Relaxed crystal structures

Bi15ScV16O64 (I-4m2), relaxed in r2SCAN:
{"group": "I-4m2", "cell": {"a": 14.544, "c": 12.844}, "sites": [["Bi", "2a", 0, 0, 0], ["Bi", "4f", 0, 0.5, 0.0005], ["Bi", "8h", 0.2495, 0.7495, 0.25], ["Bi", "8i", 0.248, 0, 0.1277], ["Bi", "8i", 0.2477, 0, 0.6244], ["Sc", "2b", 0, 0, 0.5], ["V", "2c", 0, 0.5, 0.25], ["V", "2d", 0, 0.5, 0.75], ["V", "4e", 0, 0, 0.2563], ["V", "8g", 0.2496, 0.2496, 0], ["V", "8i", 0.2418, 0, 0.3775], ["V", "8i", 0.2496, 0, 0.8759], ["O", "8i", 0.0883, 0, 0.6564], ["O", "8i", 0.0902, 0, 0.1698], ["O", "8i", 0.148, 0, 0.4594], ["O", "8i", 0.1591, 0, 0.9617], ["O", "8i", 0.3339, 0, 0.4613], ["O", "8i", 0.3412, 0, 0.9588], ["O", "8i", 0.4091, 0, 0.1653], ["O", "8i", 0.4094, 0, 0.6647], ["O", "16j", 0.0905, 0.2452, 0.7075], ["O", "16j", 0.0907, 0.2487, 0.209], ["O", "16j", 0.1594, 0.2505, 0.4155], ["O", "16j", 0.159, 0.2497, 0.915]]}

Bi15GaV16O64 (I-4m2), relaxed in r2SCAN:
{"group": "I-4m2", "cell": {"a": 14.48, "c": 12.905}, "sites": [["Bi", "2a", 0, 0, 0], ["Bi", "4f", 0, 0.5, 0.0001], ["Bi", "8h", 0.2488, 0.7488, 0.25], ["Bi", "8i", 0.2464, 0, 0.1284], ["Bi", "8i", 0.2459, 0, 0.6274], ["Ga", "2b", 0, 0, 0.5], ["V", "2c", 0, 0.5, 0.25], ["V", "2d", 0, 0.5, 0.75], ["V", "4e", 0, 0, 0.2488], ["V", "8g", 0.2497, 0.2497, 0], ["V", "8i", 0.2302, 0, 0.3795], ["V", "8i", 0.2519, 0, 0.8763], ["O", "8i", 0.0905, 0, 0.1617], ["O", "8i", 0.0922, 0, 0.6715], ["O", "8i", 0.133, 0, 0.4613], ["O", "8i", 0.1612, 0, 0.961], ["O", "8i", 0.3242, 0, 0.4601], ["O", "8i", 0.3433, 0, 0.9593], ["O", "8i", 0.4089, 0, 0.1655], ["O", "8i", 0.4096, 0, 0.6638], ["O", "16j", 0.0901, 0.2366, 0.7056], ["O", "16j", 0.0913, 0.2522, 0.2084], ["O", "16j", 0.1594, 0.2502, 0.4153], ["O", "16j", 0.1587, 0.2499, 0.9151]]}

Bi15PtV16O64 (I-4m2), relaxed in r2SCAN:
{"group": "I-4m2", "cell": {"a": 14.502, "c": 12.922}, "sites": [["Bi", "2a", 0, 0, 0], ["Bi", "4f", 0, 0.5, 0.0014], ["Bi", "8h", 0.2479, 0.7479, 0.25], ["Bi", "8i", 0.2452, 0, 0.6272], ["Bi", "8i", 0.2475, 0, 0.1276], ["Pt", "2b", 0, 0, 0.5], ["V", "2c", 0, 0.5, 0.25], ["V", "2d", 0, 0.5, 0.75], ["V", "4e", 0, 0, 0.2441], ["V", "8g", 0.2492, 0.2492, 0], ["V", "8i", 0.2321, 0, 0.3818], ["V", "8i", 0.2524, 0, 0.8764], ["O", "8i", 0.0908, 0, 0.1583], ["O", "8i", 0.095, 0, 0.6808], ["O", "8i", 0.141, 0, 0.4759], ["O", "8i", 0.1616, 0, 0.9604], ["O", "8i", 0.3277, 0, 0.4587], ["O", "8i", 0.3427, 0, 0.9609], ["O", "8i", 0.4086, 0, 0.1662], ["O", "8i", 0.4101, 0, 0.6635], ["O", "16j", 0.0899, 0.2353, 0.7027], ["O", "16j", 0.0916, 0.2535, 0.2076], ["O", "16j", 0.1583, 0.2495, 0.9152], ["O", "16j", 0.16, 0.2508, 0.4153]]}

Bi15V16AsO64 (I-4m2), relaxed in r2SCAN:
{"group": "I-4m2", "cell": {"a": 14.547, "c": 12.858}, "sites": [["Bi", "2a", 0, 0, 0], ["Bi", "4f", 0, 0.5, 0.0005], ["Bi", "8h", 0.2494, 0.7494, 0.25], ["Bi", "8i", 0.2483, 0, 0.1271], ["Bi", "8i", 0.2477, 0, 0.6246], ["V", "2c", 0, 0.5, 0.25], ["V", "2d", 0, 0.5, 0.75], ["V", "4e", 0, 0, 0.2544], ["V", "8g", 0.2497, 0.2497, 0], ["V", "8i", 0.2421, 0, 0.377], ["V", "8i", 0.2499, 0, 0.8757], ["As", "2b", 0, 0, 0.5], ["O", "8i", 0.0902, 0, 0.1683], ["O", "8i", 0.0896, 0, 0.6597], ["O", "8i", 0.1486, 0, 0.4599], ["O", "8i", 0.1593, 0, 0.9612], ["O", "8i", 0.3342, 0, 0.4605], ["O", "8i", 0.3412, 0, 0.959], ["O", "8i", 0.4091, 0, 0.1654], ["O", "8i", 0.4094, 0, 0.6647], ["O", "16j", 0.0905, 0.2452, 0.7079], ["O", "16j", 0.0908, 0.2491, 0.2091], ["O", "16j", 0.1594, 0.2503, 0.4155], ["O", "16j", 0.1591, 0.2498, 0.9151]]}

Bi15NiV16O64 (I-4m2), relaxed in r2SCAN:
{"group": "I-4m2", "cell": {"a": 14.491, "c": 12.87}, "sites": [["Bi", "2a", 0, 0, 0], ["Bi", "4f", 0, 0.5, 0.002], ["Bi", "8h", 0.2492, 0.7492, 0.25], ["Bi", "8i", 0.2438, 0, 0.6237], ["Bi", "8i", 0.2475, 0, 0.1286], ["Ni", "2b", 0, 0, 0.5], ["V", "2c", 0, 0.5, 0.25], ["V", "2d", 0, 0.5, 0.75], ["V", "4e", 0, 0, 0.2495], ["V", "8g", 0.2498, 0.2498, 0], ["V", "8i", 0.2374, 0, 0.3791], ["V", "8i", 0.2507, 0, 0.8753], ["O", "8i", 0.0907, 0, 0.1623], ["O", "8i", 0.0927, 0, 0.6714], ["O", "8i", 0.1452, 0, 0.4643], ["O", "8i", 0.1601, 0, 0.9606], ["O", "8i", 0.3315, 0, 0.4597], ["O", "8i", 0.3421, 0, 0.9587], ["O", "8i", 0.4086, 0, 0.1657], ["O", "8i", 0.4094, 0, 0.664], ["O", "16j", 0.0907, 0.2406, 0.707], ["O", "16j", 0.0916, 0.2507, 0.209], ["O", "16j", 0.1589, 0.25, 0.915], ["O", "16j", 0.1592, 0.2503, 0.4153]]}

AgBi15V16O64 (I-4m2), no spin, relaxed in r2SCAN:
{"group": "I-4m2", "cell": {"a": 14.516, "c": 12.906}, "sites": [["Bi", "2a", 0, 0, 0], ["Bi", "4f", 0, 0.5, 0.0016], ["Bi", "8h", 0.2486, 0.7486, 0.25], ["Bi", "8i", 0.2435, 0, 0.6262], ["Bi", "8i", 0.2483, 0, 0.1268], ["Ag", "2b", 0, 0, 0.5], ["V", "2c", 0, 0.5, 0.25], ["V", "2d", 0, 0.5, 0.75], ["V", "4e", 0, 0, 0.2455], ["V", "8g", 0.2497, 0.2497, 0], ["V", "8i", 0.2391, 0, 0.379], ["V", "8i", 0.2516, 0, 0.8755], ["O", "8i", 0.091, 0, 0.1597], ["O", "8i", 0.095, 0, 0.679], ["O", "8i", 0.1494, 0, 0.471], ["O", "8i", 0.1609, 0, 0.9596], ["O", "8i", 0.3339, 0, 0.4562], ["O", "8i", 0.342, 0, 0.9602], ["O", "8i", 0.4087, 0, 0.1661], ["O", "8i", 0.4097, 0, 0.6639], ["O", "16j", 0.0903, 0.2407, 0.7062], ["O", "16j", 0.0915, 0.2524, 0.2086], ["O", "16j", 0.1588, 0.2499, 0.9153], ["O", "16j", 0.1596, 0.2504, 0.4151]]}

Bi15V16SbO64 (I-4m2), relaxed in r2SCAN:
{"group": "I-4m2", "cell": {"a": 14.587, "c": 12.873}, "sites": [["Bi", "2a", 0, 0, 0], ["Bi", "4f", 0, 0.5, 0.0002], ["Bi", "8h", 0.2498, 0.7498, 0.25], ["Bi", "8i", 0.2495, 0, 0.1257], ["Bi", "8i", 0.2493, 0, 0.6246], ["V", "2c", 0, 0.5, 0.25], ["V", "2d", 0, 0.5, 0.75], ["V", "4e", 0, 0, 0.2517], ["V", "8g", 0.2499, 0.2499, 0], ["V", "8i", 0.2478, 0, 0.3756], ["V", "8i", 0.2498, 0, 0.8752], ["Sb", "2b", 0, 0, 0.5], ["O", "8i", 0.0895, 0, 0.6621], ["O", "8i", 0.0906, 0, 0.1668], ["O", "8i", 0.1562, 0, 0.4595], ["O", "8i", 0.1593, 0, 0.9601], ["O", "8i", 0.3387, 0, 0.4601], ["O", "8i", 0.3407, 0, 0.9592], ["O", "8i", 0.4094, 0, 0.1654], ["O", "8i", 0.4094, 0, 0.6653], ["O", "16j", 0.0906, 0.2494, 0.2095], ["O", "16j", 0.0906, 0.2488, 0.7091], ["O", "16j", 0.1594, 0.2502, 0.4155], ["O", "16j", 0.1594, 0.2499, 0.9153]]}

Bi15PdV16O64 (Imm2), relaxed in r2SCAN:
{"group": "Imm2", "cell": {"a": 14.494, "b": 14.556, "c": 12.915}, "sites": [["Bi", "2a", 0, 0, 0], ["Bi", "2a", 0, 0, 0.4991], ["Bi", "2b", 0, 0.5, 0.5062], ["Bi", "4c", 0.2489, 0, 0.8762], ["Bi", "4c", 0.2573, 0, 0.3742], ["Bi", "4d", 0, 0.2471, 0.1238], ["Bi", "4d", 0, 0.2531, 0.6285], ["Bi", "8e", 0.2495, 0.2487, 0.2524], ["Pd", "2b", 0, 0.5, 0.0398], ["V", "2a", 0, 0, 0.2527], ["V", "2a", 0, 0, 0.7505], ["V", "2b", 0, 0.5, 0.2541], ["V", "2b", 0, 0.5, 0.7498], ["V", "4c", 0.2488, 0, 0.1262], ["V", "4c", 0.2638, 0, 0.6255], ["V", "4d", 0, 0.2483, 0.3769], ["V", "4d", 0, 0.26, 0.8795], ["V", "8e", 0.25, 0.2496, 0.0011], ["O", "4c", 0.0904, 0, 0.3381], ["O", "4c", 0.0913, 0, 0.836], ["O", "4c", 0.1585, 0, 0.0407], ["O", "4c", 0.172, 0, 0.5433], ["O", "4c", 0.3399, 0, 0.0422], ["O", "4c", 0.3608, 0, 0.5421], ["O", "4c", 0.4054, 0, 0.3243], ["O", "4c", 0.4097, 0, 0.8365], ["O", "4d", 0, 0.0901, 0.1666], ["O", "4d", 0, 0.0906, 0.6674], ["O", "4d", 0, 0.1572, 0.4604], ["O", "4d", 0, 0.1658, 0.9621], ["O", "4d", 0, 0.3391, 0.4611], ["O", "4d", 0, 0.3511, 0.9623], ["O", "4d", 0, 0.4067, 0.1704], ["O", "4d", 0, 0.4096, 0.6615], ["O", "8e", 0.0913, 0.2483, 0.2927], ["O", "8e", 0.0905, 0.2575, 0.7936], ["O", "8e", 0.1592, 0.2487, 0.0856], ["O", "8e", 0.1591, 0.25, 0.5855], ["O", "8e", 0.2416, 0.41, 0.2097], ["O", "8e", 0.2476, 0.0908, 0.2105], ["O", "8e", 0.2489, 0.3403, 0.9165], ["O", "8e", 0.2497, 0.1588, 0.9165]]}

Bi15InV16O64 (I-4m2), relaxed in r2SCAN:
{"group": "I-4m2", "cell": {"a": 14.542, "c": 12.873}, "sites": [["Bi", "2a", 0, 0, 0], ["Bi", "4f", 0, 0.5, 0.0006], ["Bi", "8h", 0.2493, 0.7493, 0.25], ["Bi", "8i", 0.2471, 0, 0.6253], ["Bi", "8i", 0.2485, 0, 0.127], ["In", "2b", 0, 0, 0.5], ["V", "2c", 0, 0.5, 0.25], ["V", "2d", 0, 0.5, 0.75], ["V", "4e", 0, 0, 0.252], ["V", "8g", 0.2497, 0.2497, 0], ["V", "8i", 0.2415, 0, 0.3775], ["V", "8i", 0.2503, 0, 0.8758], ["O", "8i", 0.0903, 0, 0.166], ["O", "8i", 0.0907, 0, 0.6642], ["O", "8i", 0.1481, 0, 0.4613], ["O", "8i", 0.1597, 0, 0.9608], ["O", "8i", 0.334, 0, 0.4598], ["O", "8i", 0.3414, 0, 0.9594], ["O", "8i", 0.409, 0, 0.1656], ["O", "8i", 0.4095, 0, 0.6646], ["O", "16j", 0.0903, 0.2445, 0.7074], ["O", "16j", 0.0909, 0.25, 0.2089], ["O", "16j", 0.1595, 0.2502, 0.4154], ["O", "16j", 0.159, 0.2499, 0.9152]]}

Bi15InV16O64 (I-4m2), relaxed in PBEsol:
{"group": "I-4m2", "cell": {"a": 14.544, "c": 12.801}, "sites": [["Bi", "2a", 0, 0, 0], ["Bi", "4f", 0, 0.5, 0.0003], ["Bi", "8h", 0.2494, 0.7494, 0.25], ["Bi", "8i", 0.2473, 0, 0.6256], ["Bi", "8i", 0.2485, 0, 0.1269], ["In", "2b", 0, 0, 0.5], ["V", "2c", 0, 0.5, 0.25], ["V", "2d", 0, 0.5, 0.75], ["V", "4e", 0, 0, 0.2519], ["V", "8g", 0.2498, 0.2498, 0], ["V", "8i", 0.2416, 0, 0.3775], ["V", "8i", 0.2503, 0, 0.8759], ["O", "8i", 0.0903, 0, 0.1654], ["O", "8i", 0.091, 0, 0.6642], ["O", "8i", 0.1482, 0, 0.4616], ["O", "8i", 0.1596, 0, 0.9613], ["O", "8i", 0.3343, 0, 0.4601], ["O", "8i", 0.3414, 0, 0.9602], ["O", "8i", 0.409, 0, 0.165], ["O", "8i", 0.4094, 0, 0.6641], ["O", "16j", 0.0903, 0.2446, 0.708], ["O", "16j", 0.0909, 0.2501, 0.2093], ["O", "16j", 0.1594, 0.2501, 0.4149], ["O", "16j", 0.159, 0.25, 0.9147]]}

Bi15FeV16O64 (I-4m2), relaxed in r2SCAN:
{"group": "I-4m2", "cell": {"a": 14.504, "c": 12.871}, "sites": [["Bi", "2a", 0, 0, 0], ["Bi", "4f", 0, 0.5, 0.0001], ["Bi", "8h", 0.249, 0.749, 0.25], ["Bi", "8i", 0.2469, 0, 0.1284], ["Bi", "8i", 0.2468, 0, 0.6259], ["Fe", "2b", 0, 0, 0.5], ["V", "2c", 0, 0.5, 0.25], ["V", "2d", 0, 0.5, 0.75], ["V", "4e", 0, 0, 0.2529], ["V", "8g", 0.2496, 0.2496, 0], ["V", "8i", 0.2349, 0, 0.3788], ["V", "8i", 0.2508, 0, 0.8762], ["O", "8i", 0.0902, 0, 0.1658], ["O", "8i", 0.0904, 0, 0.6638], ["O", "8i", 0.139, 0, 0.4603], ["O", "8i", 0.1602, 0, 0.9615], ["O", "8i", 0.3283, 0, 0.4608], ["O", "8i", 0.3424, 0, 0.959], ["O", "8i", 0.4089, 0, 0.1655], ["O", "8i", 0.4095, 0, 0.6642], ["O", "16j", 0.0903, 0.2401, 0.7063], ["O", "16j", 0.0911, 0.2504, 0.2086], ["O", "16j", 0.1593, 0.2504, 0.4154], ["O", "16j", 0.1588, 0.2498, 0.915]]}

LuBi15V16O64 (I-4m2), no spin, relaxed in r2SCAN:
{"group": "I-4m2", "cell": {"a": 14.571, "c": 12.856}, "sites": [["Bi", "2a", 0, 0, 0], ["Bi", "4f", 0, 0.5, 0.0004], ["Bi", "8h", 0.2495, 0.7495, 0.25], ["Bi", "8i", 0.2487, 0, 0.6245], ["Bi", "8i", 0.2489, 0, 0.1268], ["Lu", "2b", 0, 0, 0.5], ["V", "2c", 0, 0.5, 0.25], ["V", "2d", 0, 0.5, 0.75], ["V", "4e", 0, 0, 0.2541], ["V", "8g", 0.2497, 0.2497, 0], ["V", "8i", 0.2456, 0, 0.3766], ["V", "8i", 0.2496, 0, 0.8756], ["O", "8i", 0.0903, 0, 0.1685], ["O", "8i", 0.0889, 0, 0.6592], ["O", "8i", 0.1532, 0, 0.4594], ["O", "8i", 0.1591, 0, 0.9608], ["O", "8i", 0.337, 0, 0.4609], ["O", "8i", 0.3408, 0, 0.9591], ["O", "8i", 0.4092, 0, 0.1654], ["O", "8i", 0.4094, 0, 0.665], ["O", "16j", 0.0905, 0.2476, 0.7083], ["O", "16j", 0.0907, 0.249, 0.2092], ["O", "16j", 0.1594, 0.2503, 0.4155], ["O", "16j", 0.1592, 0.2497, 0.9152]]}
